Relaxed structures: F-43m ZnTe(110) on Fm-3m ZrO2(110)

2 cells of ZnTe(110) on 3 of ZrO2(110), with [001] along [1-1-2]; the film is strained by +2.3% and +2.3% in the plane and −1.3% along its normal. The learned potential PET-MAD placed the film on the substrate, for up to three pairs of terminations. DFT then relaxed up to 6 Å on each side of the interface, with the rest of the substrate held and the rest of the film rigid, and the same atoms of each slab alone.

The strained slab of F-43m ZnTe(110) alone (18 Te and 18 Zn atoms), relaxed in r2SCAN+rVV10:
36
Lattice="3.5926 5.0807 0 -7.1852 5.0807 0 0 0 30.72" pbc="T T F"
Te -0.004 0.994 6.734
Te -3.597 3.535 6.733
Zn -1.109 3.243 7.434
Zn -4.701 5.784 7.433
Zn 2.758 4.901 8.941
Zn -0.834 7.441 8.94
Te 0.082 4.926 9.015
Te -3.509 7.468 9.015
Te 0.077 1.098 11.108
Te -3.517 3.638 11.108
Zn -0.839 3.613 11.14
Zn -4.431 6.154 11.14
Te 0.089 4.918 13.238
Zn 2.765 4.893 13.237
Zn -0.828 7.433 13.237
Te -3.504 7.459 13.238
Te 0.089 1.108 15.36
Te -3.504 3.648 15.36
Zn -0.828 3.623 15.36
Zn -4.421 6.163 15.36
Te 0.089 4.918 17.483
Zn 2.765 4.893 17.483
Zn -0.828 7.433 17.483
Te -3.504 7.459 17.483
Te 0.077 1.099 19.614
Te -3.515 3.639 19.614
Zn -0.838 3.614 19.58
Zn -4.43 6.155 19.58
Te 0.081 4.926 21.707
Te -3.511 7.466 21.707
Zn 2.758 4.899 21.779
Zn -0.835 7.44 21.779
Zn -1.109 3.243 23.287
Zn -4.702 5.783 23.287
Te -0.006 0.991 23.987
Te -3.599 3.531 23.987
